Relaxed structures from a DFT study of an adatom of Ti on free-standing monolayer arsenene (buckled honeycomb)

They can include metastable forms and reference structures, such as a clean host or a free molecule. Learned potentials proposed many of the starting structures, and made any amorphous part.

A slab (As162Ti, charge -2), relaxed in r2SCAN+rVV10:
163
Lattice="32.0565 0 0 -16.0283 27.7618 0 0 0 17" pbc="T T F"
As 16.025 27.371 6.883
As 14.246 0.027 7.641
As 17.81 0.027 7.641
As -1.786 21.568 7.633
As 1.786 21.568 7.633
As -3.572 24.677 7.614
As 0 24.677 7.586
As 3.572 24.677 7.614
As 10.693 0.028 7.699
As 21.363 0.028 7.7
As 16.028 3.122 7.748
As 0 18.476 7.723
As -5.364 21.576 7.7
As 5.365 21.577 7.7
As -7.148 24.68 7.726
As 7.149 24.68 7.727
As 7.138 0.025 7.829
As 24.919 0.026 7.831
As 12.452 3.121 7.787
As 19.605 3.121 7.789
As -7.15 18.494 7.842
As -3.573 18.476 7.755
As 3.573 18.476 7.755
As 7.151 18.495 7.842
As -8.941 21.594 7.828
As 8.942 21.595 7.828
As 8.904 3.112 7.875
As 23.154 3.113 7.878
As 14.243 6.201 7.898
As 17.814 6.201 7.898
As -5.358 15.396 7.9
As -1.784 15.381 7.852
As 1.784 15.381 7.852
As 5.358 15.397 7.899
As -14.171 24.637 7.862
As 14.172 24.638 7.861
As -10.714 24.727 7.893
As 10.715 24.728 7.893
As 7.099 6.169 8.029
As 10.672 6.19 7.952
As 21.384 6.19 7.955
As 24.958 6.168 8.033
As 8.897 9.253 8.038
As 12.465 9.271 8.013
As 16.028 9.281 8.004
As 19.592 9.271 8.014
As 23.16 9.253 8.04
As -3.574 12.299 7.987
As 0 12.284 7.987
As 3.575 12.299 7.985
As 7.132 12.317 8.015
As 10.692 12.339 8.039
As 21.365 12.339 8.04
As 24.925 12.317 8.016
As 8.923 15.412 7.968
As 23.135 15.412 7.969
As 10.71 18.503 7.959
As 21.347 18.503 7.959
As 12.494 21.591 7.977
As 16.028 21.594 7.998
As 19.563 21.591 7.977
As 5.291 3.069 8.104
As 26.764 3.068 8.109
As -5.342 9.248 8.069
As -1.783 9.201 8.139
As 1.783 9.201 8.137
As 5.342 9.249 8.066
As 14.254 12.351 8.065
As 17.803 12.351 8.066
As 12.48 15.427 8.052
As 16.028 15.431 8.09
As 19.577 15.427 8.052
As 14.252 18.511 8.055
As 17.805 18.511 8.055
As 3.438 0.124 8.248
As 3.54 6.12 8.187
As 28.515 6.12 8.191
As 28.618 0.125 8.25
As 0 6.102 8.384
As -1.613 3.006 8.516
As 1.61 3.003 8.513
Ti -0.002 0.842 8.921
As 16.029 25.918 8.861
As 16.028 1.009 9.034
As -3.549 22.632 9.002
As 0 22.628 8.969
As 3.55 22.632 9.002
As -5.313 25.699 9.03
As -1.775 25.7 8.964
As 1.775 25.7 8.964
As 5.314 25.699 9.031
As 12.491 1.007 9.069
As 19.565 1.006 9.07
As -5.324 19.557 9.124
As -1.773 19.553 9.063
As 1.774 19.553 9.062
As 5.325 19.557 9.124
As -7.096 22.633 9.108
As 7.097 22.634 9.108
As 8.962 1.004 9.156
As 23.094 1.003 9.158
As 10.705 4.081 9.24
As 14.262 4.086 9.172
As 17.795 4.086 9.172
As 21.351 4.081 9.242
As -3.55 16.469 9.197
As 0 16.467 9.17
As 3.551 16.469 9.196
As -8.885 19.566 9.24
As 8.885 19.567 9.24
As -8.849 25.721 9.177
As 8.85 25.72 9.178
As 12.475 7.176 9.323
As 16.028 7.173 9.3
As 19.581 7.176 9.324
As -5.335 13.383 9.334
As -1.775 13.384 9.305
As 1.776 13.384 9.305
As 5.336 13.383 9.332
As -7.11 16.476 9.267
As 7.111 16.476 9.266
As 14.249 22.644 9.349
As 17.808 22.644 9.35
As -10.662 22.657 9.251
As 10.662 22.658 9.25
As -12.487 25.671 9.34
As 12.489 25.672 9.34
As 5.483 0.968 9.395
As 26.573 0.967 9.399
As 7.148 4.087 9.358
As 24.908 4.087 9.362
As 8.909 7.175 9.375
As 23.147 7.176 9.378
As -3.578 10.301 9.435
As 3.579 10.301 9.433
As 7.124 10.288 9.417
As 10.685 10.277 9.401
As 14.249 10.272 9.401
As 17.808 10.272 9.401
As 21.371 10.277 9.403
As 24.933 10.288 9.42
As 8.9 13.384 9.378
As 12.457 13.372 9.424
As 16.028 13.367 9.449
As 19.6 13.372 9.425
As 23.157 13.384 9.38
As 10.663 16.471 9.362
As 14.238 16.468 9.442
As 17.819 16.468 9.442
As 21.394 16.471 9.362
As 12.441 19.552 9.376
As 16.029 19.571 9.409
As 19.616 19.551 9.377
As 5.356 7.177 9.462
As 26.7 7.178 9.466
As 0.001 10.295 9.458
As 3.695 4.123 9.64
As 28.362 4.123 9.644
As -1.836 7.22 9.607
As 1.837 7.22 9.604
As 0 4.182 9.933
As 2.196 1.107 10.114
As 29.86 1.108 10.117
